Relaxed structures: R-3m Sr2NBr(0001) on I41/a NbO2(101)

8 cells of Sr2NBr(0001) on 1 of NbO2(101), with [5-1-40] along [1-1-1]; the film is strained by +0.7% and −4.8% in the plane and +1.4% along its normal. The learned potential PET-MAD placed the film on the substrate, for up to three pairs of terminations. DFT then relaxed up to 6 Å on each side of the interface, with the rest of the substrate held and the rest of the film rigid, and the same atoms of each slab alone.

The interface (24 Br, 24 N, 80 Nb, 160 O and 48 Sr atoms), relaxed in r2SCAN+rVV10:
336
Lattice="10.1292 0 0 0.8843 10.0905 0 0 0 64" pbc="T T F"
O 6.449 8.143 6.946
O 0.945 3.192 6.959
O 0.707 0.341 7.645
O 3.575 8.197 7.65
O 8.221 3.201 7.658
O 6.202 5.37 7.659
Nb 9.631 1.875 7.903
Nb 5.019 6.898 7.913
Nb 7.592 9.232 7.931
Nb 2.046 4.196 8.037
O 8.15 0.494 8.126
O 3.502 5.513 8.189
O 5.434 2.696 8.443
O 0.814 7.722 8.454
Nb 6.799 3.905 8.729
Nb 2.175 8.957 8.693
O 5.3 0.012 8.881
O 8.258 7.812 9.038
O 2.734 2.771 9.081
O 0.689 5.025 9.072
Nb 4.08 1.415 9.371
Nb 9.589 6.466 9.428
O 10.158 2.322 9.727
O 5.5 7.425 9.743
O 2.607 0.036 9.828
O 8.084 5.115 9.865
Nb 8.606 1.06 10.247
Nb 4.17 5.978 10.282
O 7.345 2.478 10.394
O 5.445 4.578 10.419
O 2.685 7.568 10.45
Nb 6.912 8.744 10.419
O 0.847 9.588 10.445
Nb 1.379 3.599 10.628
O 4.713 1.985 11.111
O 10.166 7.028 11.215
O 2.693 4.846 11.287
O 8.248 9.829 11.316
Nb 3.315 0.556 11.678
Nb 8.628 5.79 11.714
Nb 1.504 8.328 11.737
O 7.304 7.232 11.794
O 1.918 2.036 11.875
O 9.994 4.245 11.881
O 5.497 9.2 11.86
Nb 6.033 3.199 12.039
O 9.201 1.437 12.283
O 4.568 6.529 12.281
O 7.375 4.428 12.644
O 2.743 9.465 12.672
Nb 0.404 2.698 13.001
O 4.508 3.902 13.143
O 6.58 1.626 13.155
O 1.836 6.772 13.192
O 10.12 8.787 13.184
Nb 7.889 0.067 13.339
Nb 5.82 7.66 13.282
Nb 3.074 5.314 13.364
O 9.217 6.12 13.746
O 3.705 1.07 13.761
O 7.258 8.969 13.91
O 1.722 3.896 14.003
Nb 5.049 2.305 14.355
O 6.584 6.261 14.51
O 4.504 8.53 14.525
O 0.944 1.349 14.56
O 9.223 3.36 14.566
Nb 7.875 4.716 14.736
Nb 10.45 7.254 14.683
Nb 3.074 9.978 14.715
O 8.46 0.784 15.13
O 3.8 5.794 15.249
O 1.748 8.569 15.265
O 6.332 3.488 15.385
Nb 2.473 4.385 15.8
Nb 5.226 7.109 15.832
Nb 7.802 9.646 15.779
O 5.57 0.912 15.949
O 3.719 2.924 15.954
O 1.044 5.833 15.99
O 9.092 8.101 16.005
Nb 9.743 1.967 16.159
O 2.941 0.376 16.512
O 8.418 5.394 16.605
O 0.958 3.202 16.754
O 6.459 8.243 16.769
Nb 6.903 4.206 17.175
Nb 9.857 6.703 17.233
Nb 2.474 9.048 17.15
O 5.557 5.575 17.33
O 3.711 7.591 17.323
O 0.154 0.371 17.372
O 8.212 2.647 17.36
Nb 4.259 1.575 17.514
O 2.804 4.898 17.842
O 8.302 9.935 17.87
O 5.606 2.808 18.128
O 0.975 7.845 18.156
Nb 8.764 1.077 18.485
O 4.812 0.005 18.639
O 2.74 2.281 18.627
O 10.197 5.152 18.676
O 8.351 7.167 18.668
Nb 1.305 3.694 18.848
Nb 4.051 6.039 18.766
Nb 7.005 8.537 18.823
O 7.448 4.499 19.23
O 2.821 9.54 19.245
O 5.49 7.348 19.394
O 10.082 2.276 19.487
Nb 3.281 0.685 19.84
O 7.454 1.74 20.05
O 4.816 4.641 19.994
O 2.735 6.909 20.009
O 10.188 9.819 20.044
Nb 6.106 3.096 20.22
Nb 8.682 5.633 20.167
Nb 1.305 8.357 20.199
O 7.576 9.254 20.614
O 2.031 4.173 20.734
O 10.108 6.948 20.749
O 4.563 1.868 20.869
Nb 0.705 2.764 21.284
Nb 3.457 5.489 21.316
Nb 6.033 8.026 21.263
O 1.951 1.303 21.438
O 4.685 9.382 21.433
O 9.404 4.213 21.474
O 7.324 6.481 21.489
Nb 7.974 0.347 21.643
O 2.057 8.846 21.996
O 6.649 3.773 22.089
O 9.318 1.582 22.238
O 4.691 6.623 22.253
Nb 0.705 7.428 22.634
Nb 5.134 2.585 22.66
Nb 8.088 5.082 22.717
O 6.443 1.026 22.844
O 3.788 3.955 22.814
O 1.942 5.97 22.807
O 9.399 8.841 22.856
Nb 3.375 10.045 22.998
O 1.035 3.277 23.326
O 6.533 8.314 23.355
O 3.837 1.187 23.613
O 9.335 6.224 23.64
Nb 7.88 9.547 23.969
O 0.971 0.661 24.111
O 3.927 8.475 24.123
O 8.428 3.531 24.16
O 6.582 5.546 24.152
Nb 9.666 2.074 24.333
Nb 2.282 4.419 24.25
Nb 5.236 6.916 24.308
O 5.68 2.879 24.714
O 1.052 7.92 24.729
O 3.721 5.728 24.878
O 8.314 0.655 24.971
Nb 2.396 9.155 25.324
O 5.685 0.119 25.534
O 3.047 3.021 25.478
O 0.966 5.289 25.493
O 8.42 8.198 25.529
Nb 4.337 1.476 25.704
Nb 6.913 4.013 25.651
Nb 9.666 6.737 25.683
O 5.808 7.634 26.098
O 0.262 2.553 26.218
O 8.34 5.328 26.233
O 2.794 0.247 26.353
Nb 4.264 6.405 26.747
Nb 9.065 1.144 26.768
Nb 1.689 3.868 26.8
O 2.917 7.762 26.917
O 1.066 9.773 26.922
O 7.636 2.592 26.958
O 5.555 4.86 26.973
Nb 7.09 8.817 27.128
O 10.417 7.226 27.48
O 4.881 2.153 27.573
O 2.922 5.002 27.737
O 8.434 10.052 27.722
Nb 3.365 0.965 28.144
Nb 9.066 5.807 28.119
Nb 6.319 3.462 28.201
O 2.02 2.334 28.299
O 10.303 4.35 28.291
O 7.631 7.22 28.34
O 5.559 9.496 28.328
Nb 1.606 8.424 28.482
O 9.434 1.641 28.785
O 4.719 6.723 28.811
O 7.569 4.575 29.148
O 2.926 9.687 29.075
Nb 6.1 7.915 29.439
O 6.662 1.873 29.642
O 2.093 6.957 29.643
O 4.809 3.907 29.687
O 10.316 8.987 29.66
Nb 7.976 0.466 29.788
Nb 0.494 2.8 29.776
Nb 3.513 5.335 29.762
O 3.889 1.307 30.219
O 9.475 6.327 30.23
O 1.968 4.129 30.275
O 7.471 9.141 30.343
O 6.607 6.537 30.906
O 1.098 1.476 30.994
O 9.397 3.544 30.974
O 4.802 8.612 30.957
Nb 5.278 2.42 31.125
Nb 10.747 7.446 31.146
Nb 3.567 9.978 31.133
Nb 7.944 5.137 31.222
O 8.672 0.946 31.632
O 4.094 5.927 31.617
O 2.016 8.819 31.719
O 6.624 3.672 31.8
Nb 2.497 4.642 32.106
Nb 8.012 9.694 32.124
O 3.932 3.342 32.408
O 9.51 8.434 32.438
O 5.922 1.001 32.623
O 1.366 6.112 32.626
Nb 5.594 6.86 32.69
Nb 9.999 2 32.79
O 3.127 0.628 32.948
O 1.15 3.327 32.887
O 6.738 8.269 32.866
O 8.727 5.819 33.02
Nb 7.338 4.418 33.582
Nb 2.788 9.179 33.568
Nb 4.608 2.042 33.688
Nb 10.164 7.117 33.711
O 4.033 7.794 33.675
O 8.621 2.831 33.758
O 0.544 0.645 33.93
O 6.049 5.765 34.288
O 5.904 2.922 34.715
O 1.364 7.965 34.819
Br 2.914 3.76 35.25
Br 8.476 8.869 35.244
Br 9.647 5.055 35.505
Br 4.993 10.066 35.466
Sr 5.38 4.042 37.161
Sr 10.887 9.059 37.22
Sr 9.036 2.817 37.375
Sr 8.068 6.674 37.436
Sr 4.418 7.846 37.369
Sr 6.292 0.339 37.468
Sr 2.576 1.618 37.455
Sr 1.679 5.386 37.478
N 8.431 0.77 38.728
N 4.72 2.041 38.738
N 7.478 4.498 38.657
N 3.817 5.811 38.726
N 2.86 9.536 38.675
N 1.016 3.278 38.776
N 10.225 7.088 38.758
N 6.52 8.325 38.768
Sr 0.417 1.145 40.057
Sr 6.862 2.466 40.062
Sr 3.222 3.708 40.075
Sr 9.612 4.949 40.075
Sr 5.929 6.185 40.051
Sr 2.248 7.504 40.078
Sr 8.719 8.755 40.081
Sr 4.993 9.989 40.077
Br 6.307 0.287 42.405
Br 2.619 1.548 42.405
Br 9.06 2.809 42.405
Br 5.373 4.071 42.405
Br 1.685 5.332 42.405
Br 8.126 6.593 42.405
Br 4.438 7.854 42.405
Br 10.879 9.116 42.405
Sr 8.465 0.702 44.749
Sr 4.777 1.963 44.749
Sr 1.089 3.224 44.749
Sr 7.53 4.486 44.749
Sr 3.842 5.747 44.749
Sr 10.283 7.008 44.749
Sr 6.596 8.27 44.749
Sr 2.908 9.531 44.749
N 0.475 1.131 46.097
N 6.916 2.393 46.097
N 3.229 3.654 46.097
N 9.67 4.915 46.097
N 5.982 6.176 46.097
N 2.294 7.438 46.097
N 8.735 8.699 46.097
N 5.047 9.96 46.097
Sr 6.303 0.298 47.446
Sr 2.615 1.559 47.446
Sr 9.056 2.82 47.446
Sr 5.368 4.082 47.446
Sr 1.68 5.343 47.446
Sr 8.122 6.604 47.446
Sr 4.434 7.866 47.446
Sr 10.875 9.127 47.446
Br 8.454 0.707 49.79
Br 4.766 1.968 49.79
Br 1.078 3.23 49.79
Br 7.52 4.491 49.79
Br 3.832 5.752 49.79
Br 10.273 7.014 49.79
Br 6.585 8.275 49.79
Br 2.897 9.536 49.79
Sr 0.52 1.077 52.143
Sr 6.943 2.36 52.117
Sr 3.274 3.599 52.143
Sr 9.696 4.883 52.117
Sr 6.027 6.122 52.143
Sr 2.321 7.405 52.117
Sr 8.78 8.645 52.143
Sr 5.074 9.928 52.117
N 6.35 0.239 53.425
N 9.104 2.761 53.425
N 1.728 5.284 53.425
N 4.481 7.807 53.425
N 2.635 1.529 53.497
N 5.388 4.051 53.497
N 8.141 6.574 53.497
N 10.895 9.097 53.497
Sr 8.447 0.714 54.791
Sr 1.072 3.237 54.791
Sr 3.825 5.76 54.791
Sr 6.578 8.282 54.791
Sr 4.836 1.893 54.868
Sr 7.589 4.416 54.868
Sr 10.343 6.939 54.868
Sr 2.967 9.461 54.868
Br 7.021 2.274 56.993
Br 9.774 4.797 56.993
Br 2.399 7.319 56.993
Br 5.152 9.842 56.993

The strained slab of R-3m Sr2NBr(0001) alone (24 Br, 24 N and 48 Sr atoms), relaxed in r2SCAN+rVV10:
96
Lattice="10.1292 0 0 0.8843 10.0905 0 0 0 35.84" pbc="T T F"
Br 3.355 4.048 7.023
Br 9.438 4.981 7.023
Br 8.86 9.096 7.022
Br 4.807 10.023 7.023
Sr 6.271 0.399 9.151
Sr 2.684 1.753 9.152
Sr 1.651 5.444 9.152
Sr 8.192 6.798 9.151
Sr 9.037 3.013 9.261
Sr 5.346 4.272 9.263
Sr 4.414 8.058 9.263
Sr 10.854 9.317 9.262
N 8.446 0.878 10.577
N 4.757 2.179 10.557
N 1.044 3.416 10.556
N 7.525 4.674 10.576
N 3.824 5.923 10.578
N 10.264 7.225 10.557
N 6.551 8.462 10.557
N 2.902 9.719 10.578
Sr 4.145 0.076 11.911
Sr 0.475 1.317 11.906
Sr 6.899 2.562 11.906
Sr 3.193 3.842 11.911
Sr 9.653 5.121 11.909
Sr 5.983 6.362 11.906
Sr 2.276 7.607 11.907
Sr 8.7 8.887 11.909
Br 6.333 0.432 14.244
Br 2.645 1.693 14.244
Br 9.086 2.955 14.244
Br 5.398 4.216 14.244
Br 1.71 5.477 14.244
Br 8.152 6.739 14.244
Br 4.464 8 14.244
Br 10.905 9.261 14.244
Sr 8.49 0.847 16.588
Sr 4.803 2.108 16.588
Sr 1.115 3.37 16.588
Sr 7.556 4.631 16.588
Sr 3.868 5.892 16.588
Sr 10.309 7.154 16.588
Sr 6.621 8.415 16.588
Sr 2.933 9.676 16.588
N 4.189 0.015 17.936
N 0.501 1.276 17.936
N 6.942 2.538 17.936
N 3.254 3.799 17.936
N 9.695 5.061 17.936
N 6.008 6.322 17.936
N 2.32 7.583 17.936
N 8.761 8.844 17.936
Sr 6.329 0.443 19.285
Sr 2.641 1.704 19.285
Sr 9.082 2.966 19.285
Sr 5.394 4.227 19.285
Sr 1.706 5.488 19.285
Sr 8.148 6.75 19.285
Sr 4.46 8.011 19.285
Sr 10.901 9.272 19.285
Br 8.48 0.853 21.629
Br 4.792 2.114 21.629
Br 1.104 3.375 21.629
Br 7.546 4.636 21.629
Br 3.858 5.898 21.629
Br 10.299 7.159 21.629
Br 6.611 8.42 21.629
Br 2.923 9.682 21.629
Sr 0.546 1.222 23.982
Sr 6.969 2.506 23.957
Sr 3.299 3.745 23.982
Sr 9.722 5.028 23.957
Sr 6.053 6.267 23.982
Sr 2.346 7.551 23.957
Sr 8.806 8.79 23.982
Sr 5.1 10.073 23.957
N 6.376 0.384 25.264
N 2.66 1.674 25.336
N 9.129 2.907 25.264
N 5.414 4.197 25.336
N 1.754 5.43 25.264
N 8.167 6.719 25.336
N 4.507 7.952 25.264
N 10.921 9.242 25.336
Sr 8.473 0.86 26.631
Sr 1.097 3.382 26.631
Sr 3.851 5.905 26.631
Sr 6.604 8.428 26.631
Sr 4.862 2.039 26.708
Sr 7.615 4.562 26.708
Sr 10.368 7.084 26.708
Sr 2.993 9.607 26.708
Br 7.047 2.42 28.832
Br 9.8 4.942 28.832
Br 2.425 7.465 28.832
Br 5.178 9.987 28.832
